Relaxed surfaces of Hf3Al2Pd3 (Cmcm)

Miller indices refer to the conventional cell with roughly a = 4.2 Å, b = 10.3 Å, c = 13.2 Å. A slab's termination, or an adsorbate's site, needn't be the most stable one. Unless it was free, the lattice is the bulk crystal's, which may come from another functional.

A (114) slab (20 Al, 30 Hf and 30 Pd atoms), relaxed in r2SCAN:
80
Lattice="5.6524 0 0 0.875 20.3243 0 0 0 26.4761" pbc="T T F"
Al 2.415 3.865 7.489
Al 4.477 9.011 7.634
Pd 0.595 10.727 7.702
Hf 4.144 6.04 8.062
Pd 1.994 16.268 8.134
Pd 4.842 0.156 8.265
Pd 2.434 1.535 8.308
Hf 1.946 13.404 8.435
Hf 3.101 19.082 8.424
Hf 1.75 8.3 8.544
Al 4.753 12.635 8.461
Hf 5.109 3.038 8.558
Pd 1.093 5.617 8.595
Pd 3.111 10.8 8.818
Hf 4.584 15.389 8.796
Al 5.989 18.114 8.812
Pd 4.6 7.82 9.895
Al 0.844 0.788 10.041
Hf 5.976 10.634 10.338
Hf 2.444 3.216 10.399
Pd 4.161 17.388 10.42
Al 2.683 6.259 10.536
Hf 1.744 15.823 10.647
Pd 6.119 13.403 10.673
Pd 1.909 18.737 10.842
Hf 3.688 0.072 10.871
Hf 5.467 5.204 10.98
Al 3.027 9.522 10.964
Hf 3.239 12.491 11.135
Pd 5.111 2.512 11.256
Pd 1.065 7.977 11.398
Al 4.555 15.165 11.691
Al 5.768 17.945 12.362
Pd 2.974 4.716 12.483
Pd 4.55 10.24 12.809
Hf 0.844 0.173 12.908
Hf 4.249 7.513 12.916
Pd 2.676 14.221 13.031
Al 1.042 3.188 13.104
Hf 2.971 17.356 13.219
Hf 5.945 12.551 13.257
Al 1.347 6.395 13.372
Pd 6.24 15.686 13.445
Hf 3.792 2.07 13.561
Hf 1.545 9.41 13.568
Pd 4.366 19.667 13.667
Pd 5.067 4.867 13.993
Al 3.148 11.962 14.114
Al 4.361 14.743 14.785
Pd 1.324 1.606 15.078
Pd 2.93 7.071 15.22
Hf 5.677 17.416 15.341
Al 5.014 0.061 15.512
Hf 2.574 4.378 15.496
Hf 4.353 9.511 15.605
Pd 1.355 11.17 15.634
Hf 1.519 14.084 15.83
Pd 2.797 16.504 15.803
Al 5.358 3.324 15.94
Hf 5.597 6.367 16.077
Pd 4.755 12.519 16.057
Hf 2.94 19.273 16.138
Al 1.545 8.795 16.435
Pd 3.441 1.763 16.582
Al 2.927 11.793 17.664
Hf 4.332 14.518 17.681
Pd 5.805 19.108 17.658
Hf 0.638 1.283 17.932
Pd 1.296 3.966 17.881
Hf 2.932 6.545 17.918
Hf 1.317 16.503 18.041
Al 4.163 17.272 18.016
Hf 5.815 10.825 18.052
Pd 5.607 8.048 18.168
Pd 3.199 9.427 18.211
Pd 1.269 13.639 18.342
Hf 3.897 3.543 18.414
Al 3.565 0.572 18.842
Pd 2.669 19.181 18.774
Al 5.626 5.718 18.988

A (023) slab (16 Al, 24 Hf and 24 Pd atoms), relaxed in r2SCAN with the first 24 atoms held:
64
Lattice="4.2951 0 0 2.1475 20.1633 0 0 0 28.1806" pbc="T T F"
Pd 2.148 12.821 11.948
Al 2.148 1.651 12.031
Pd 4.295 2.907 12.083
Pd 2.148 9.096 12.368
Pd 4.295 19.376 12.527
Pd 4.295 5.401 12.812
Al 2.148 6.658 12.864
Pd 4.295 15.651 12.948
Al 4.295 13.136 13.165
Hf 2.148 17.828 13.431
Hf 4.295 1.1 14.052
Hf 2.148 3.838 14.11
Hf 4.295 8.538 14.071
Hf 2.148 11.276 14.128
Hf 2.148 14.711 14.749
Al 4.295 19.404 15.016
Pd 4.295 16.888 15.233
Al 4.295 5.718 15.317
Pd 2.148 6.974 15.369
Pd 4.295 13.164 15.653
Pd 4.295 3.28 15.813
Pd 2.148 9.469 16.097
Al 4.295 10.725 16.149
Pd 2.148 19.719 16.233
Hf 2.148 3.823 7.875
Hf 4.295 0.358 8.003
Al 4.295 11.234 8.623
Pd 4.295 5.221 8.693
Hf 2.148 6.853 8.667
Pd 4.295 8.684 8.717
Al 2.148 17.663 8.842
Pd 4.295 19.06 8.83
Pd 2.148 1.552 9.237
Pd 2.148 15.18 9.26
Pd 2.148 12.148 9.392
Al 4.295 2.805 9.643
Al 2.148 9.635 9.776
Hf 4.295 13.779 10.238
Hf 2.148 4.575 10.844
Hf 4.295 17.252 10.797
Hf 2.148 19.988 10.877
Hf 4.295 7.364 10.989
Hf 4.295 10.769 11.574
Al 2.148 15.364 11.698
Al 2.148 17.176 16.482
Hf 2.148 1.607 16.606
Hf 2.148 5.012 17.191
Hf 4.295 7.8 17.336
Hf 2.148 12.551 17.303
Hf 4.295 15.287 17.383
Hf 4.295 18.76 17.943
Al 4.295 2.741 18.405
Al 2.148 9.571 18.537
Pd 4.295 0.228 18.788
Pd 4.295 10.823 18.944
Pd 2.148 17.359 18.921
Al 2.148 14.876 19.338
Pd 4.295 13.479 19.351
Pd 2.148 3.692 19.463
Hf 4.295 5.523 19.513
Pd 2.148 7.154 19.488
Al 2.148 1.142 19.557
Hf 2.148 12.018 20.178
Hf 4.295 8.553 20.306

A (001) slab (4 Al, 6 Hf and 6 Pd atoms), relaxed in r2SCAN:
16
Lattice="4.2951 0 0 2.1475 5.2285 0 0 0 26.669" pbc="T T F"
Pd 2.148 4.626 7.712
Al 4.295 3.31 8.149
Hf 2.148 0.997 8.627
Pd 4.295 1.629 10.026
Hf 2.148 3.992 10.187
Hf 2.148 0.832 11.827
Al 4.295 3.061 12.041
Pd 2.148 4.007 12.87
Pd 4.295 1.222 13.799
Al 2.148 2.167 14.628
Hf 4.295 4.396 14.842
Hf 4.295 1.236 16.482
Pd 2.148 3.6 16.643
Hf 4.295 4.232 18.042
Al 2.148 1.918 18.52
Pd 4.295 0.602 18.957

A (112) slab (16 Al, 24 Hf and 24 Pd atoms), relaxed in r2SCAN with the first 24 atoms held:
64
Lattice="5.6524 0 0 -2.3887 14.9553 0 0 0 28.7034" pbc="T T F"
Hf 3.943 6.142 12.133
Hf 1.124 4.104 12.229
Pd 2.694 11.595 12.207
Al 5.182 1.594 12.622
Al 1.227 13.54 12.716
Pd 3.715 3.539 13.13
Hf -0.367 11.03 13.109
Hf 2.466 8.992 13.205
Hf 2.311 1.192 13.718
Pd 1.279 6.33 13.7
Al -0.404 8.179 14.044
Pd 2.911 14.655 14.232
Pd -0.523 13.323 14.472
Al -0.471 4.844 14.66
Pd 3.498 6.693 15.004
Hf 2.466 11.831 14.985
Hf 2.311 4.031 15.499
Hf 5.144 1.993 15.594
Pd 1.062 9.485 15.573
Al 1.161 14.438 15.987
Al -0.404 11.43 16.082
Pd 2.084 1.428 16.496
Hf 3.654 8.919 16.475
Hf 0.834 6.881 16.57
Pd 3.426 3.224 8.045
Pd -0.098 10.79 7.992
Al 2.278 10.147 8.23
Hf 2.304 0.677 8.633
Al 0.747 3.273 8.683
Pd -1.507 13.311 8.726
Al 5.125 0.593 9.003
Hf -0.124 8.154 9.012
Hf 2.533 5.607 9.249
Pd -0.278 5.435 9.62
Hf 1.345 12.795 9.647
Pd 2.878 8.203 9.938
Hf -1.5 10.955 10.131
Hf 3.888 3.07 10.511
Al 1.285 10.139 10.729
Pd 1.139 1.809 10.781
Pd 3.482 0.354 11.024
Al 1.137 6.919 11.306
Hf -1.52 13.984 11.392
Pd -0.621 8.719 11.624
Pd -0.254 4.304 17.079
Hf -1.744 13.994 17.312
Al 3.641 6.104 17.397
Pd 1.296 12.669 17.679
Pd 3.638 11.215 17.922
Al 3.493 2.884 17.975
Hf 0.889 9.953 18.192
Hf 0.625 2.069 18.573
Pd 1.899 4.82 18.765
Hf 3.433 0.228 19.057
Pd -0.597 7.588 19.084
Hf 2.245 7.417 19.454
Hf -0.751 4.869 19.692
Al -0.348 12.43 19.701
Al 4.03 9.751 20.02
Pd -1.756 14.668 19.978
Hf 2.473 12.346 20.071
Al 2.499 2.876 20.473
Pd 4.875 2.233 20.712
Pd 1.352 9.799 20.658

A (023) slab (16 Al, 24 Hf and 24 Pd atoms), relaxed in r2SCAN with the first 25 atoms held:
64
Lattice="4.2951 0 0 2.1475 20.1633 0 0 0 27.5203" pbc="T T F"
Hf 4.295 18.779 11.483
Al 4.295 3.308 11.749
Pd 4.295 0.792 11.966
Al 2.148 9.786 12.05
Pd 4.295 11.042 12.102
Pd 2.148 17.231 12.386
Pd 2.148 7.347 12.546
Pd 4.295 13.536 12.83
Al 2.148 14.792 12.882
Pd 2.148 3.623 12.966
Al 2.148 1.107 13.183
Hf 4.295 5.8 13.45
Hf 4.295 9.235 14.071
Hf 2.148 11.972 14.128
Hf 4.295 16.673 14.089
Hf 2.148 19.411 14.147
Hf 4.295 2.683 14.768
Al 2.148 7.375 15.034
Pd 2.148 4.859 15.251
Al 4.295 13.853 15.335
Pd 2.148 15.109 15.387
Pd 2.148 1.135 15.672
Pd 4.295 11.414 15.831
Pd 2.148 17.604 16.116
Al 4.295 18.86 16.168
Hf 4.295 1.107 7.764
Hf 2.148 3.861 7.924
Hf 4.295 8.526 7.946
Hf 2.148 11.747 7.85
Al 4.295 19.185 8.386
Hf 2.148 14.792 8.48
Pd 4.295 16.609 8.55
Pd 2.148 6.954 8.621
Pd 4.295 13.19 8.63
Al 4.295 5.772 8.716
Pd 4.295 3.339 9.263
Pd 2.148 9.569 9.307
Al 4.295 10.858 9.683
Pd 2.148 19.744 9.704
Al 2.148 17.304 9.812
Hf 2.148 1.672 10.203
Hf 2.148 5.192 10.763
Hf 2.148 12.662 10.829
Hf 4.295 7.918 10.85
Hf 4.295 15.319 10.867
Pd 4.295 7.655 16.267
Al 4.295 5.119 16.512
Hf 2.148 9.746 16.633
Hf 2.148 13.076 17.201
Hf 2.148 3.22 17.345
Hf 4.295 16.021 17.327
Hf 4.295 0.496 17.446
Hf 2.148 6.744 17.982
Al 4.295 10.974 18.423
Pd 4.295 19.044 18.617
Al 2.148 17.811 18.72
Pd 4.295 8.444 18.787
Pd 4.295 5.385 18.947
Pd 2.148 15.246 18.907
Pd 2.148 1.497 19.247
Al 4.295 2.911 19.283
Al 2.148 9.373 19.562
Pd 2.148 11.948 19.553
Hf 4.295 13.72 19.557

A (135) slab (24 Al, 36 Hf and 36 Pd atoms), relaxed in r2SCAN with the first 36 atoms held:
96
Lattice="8.2973 0 0 0.0805 18.5379 0 0 0 25.9452" pbc="T T F"
Pd 7.542 5.351 10.852
Pd 5.914 12.948 11.046
Pd 2.463 14.249 11.2
Pd 0.756 3.308 11.394
Al 4.767 15.176 11.357
Hf 5.905 17.952 11.386
Hf 2.17 5.885 11.711
Pd 0.804 17.564 11.749
Al 5.238 5.448 11.787
Hf 7.835 15.071 11.788
Al 8.022 1.236 12.308
Pd 4.239 7.657 12.346
Hf 5.505 10.151 12.307
Hf 2.792 0.799 12.385
Pd 4.207 3.375 12.702
Hf 7.435 7.27 12.709
Al 0.276 10.045 12.738
Pd 2.579 10.973 12.896
Pd 7.426 12.273 13.049
Pd 5.718 1.332 13.244
Al 1.432 13.2 13.207
Hf 2.57 15.976 13.236
Al 1.903 3.472 13.637
Hf 7.133 3.909 13.56
Hf 4.5 13.095 13.638
Pd 5.766 15.588 13.599
Pd 0.904 5.681 14.196
Hf 2.17 8.175 14.157
Hf 7.835 17.361 14.235
Al 4.767 17.798 14.158
Pd 0.872 1.4 14.551
Hf 4.1 5.294 14.559
Al 5.238 8.069 14.588
Pd 7.542 8.997 14.746
Pd 4.091 10.297 14.899
Pd 2.463 17.894 15.093
Al 3.903 18.333 7.732
Pd 6.557 8.899 7.916
Pd 1.356 17.882 7.918
Hf 4.626 2.915 8.062
Al 3.753 9.57 8.148
Hf 6.571 0.499 8.321
Pd 7.439 3.073 8.277
Hf 0.757 9.921 8.279
Al 6.466 5.437 8.485
Pd 2.608 11.775 8.62
Hf 3.886 14.094 8.799
Pd 2.427 7.452 8.905
Al 6.778 14.225 8.944
Hf 1.234 4.787 8.963
Pd 0.99 14.473 9.008
Hf 5.857 11.256 9.105
Pd 5.368 16.515 9.112
Pd 4.056 5.235 9.327
Al 7.993 16.718 9.387
Al 8.267 7.378 9.504
Hf 1.001 1.202 9.672
Hf 5.269 7.787 9.912
Pd 4.062 0.973 9.976
Hf 2.713 16.848 10.014
Al 3.12 3.237 10.503
Pd 7.57 9.618 10.513
Hf 0.583 12.186 10.525
Hf 6.25 2.781 10.62
Hf 2.368 9.146 10.871
Al 3.61 11.927 10.871
Al 6.395 11.318 15.074
Hf 7.637 14.099 15.074
Hf 3.674 1.926 15.325
Al 6.805 1.471 15.442
Hf 1.125 11.059 15.421
Pd 2.435 13.628 15.433
Hf 7.292 6.398 15.931
Pd 5.862 3.735 15.969
Hf 4.736 15.459 16.033
Hf 0.626 3.505 16.273
Al 1.738 15.868 16.442
Al 2.012 6.527 16.558
Pd 5.949 18.011 16.618
Pd 4.637 6.73 16.833
Hf 4.148 11.99 16.84
Pd 0.718 8.772 16.938
Al 3.227 9.02 17.002
Pd 7.578 15.793 17.04
Hf 0.473 18.458 16.982
Hf 6.119 9.152 17.146
Pd 7.397 11.471 17.325
Al 3.539 17.808 17.46
Hf 3.353 4.209 17.625
Pd 2.486 1.635 17.668
Hf 0.951 13.325 17.666
Al 6.252 13.675 17.798
Hf 5.299 1.792 17.884
Pd 0.352 5.363 18.027
Pd 3.448 14.346 18.029
Al 6.102 4.912 18.214
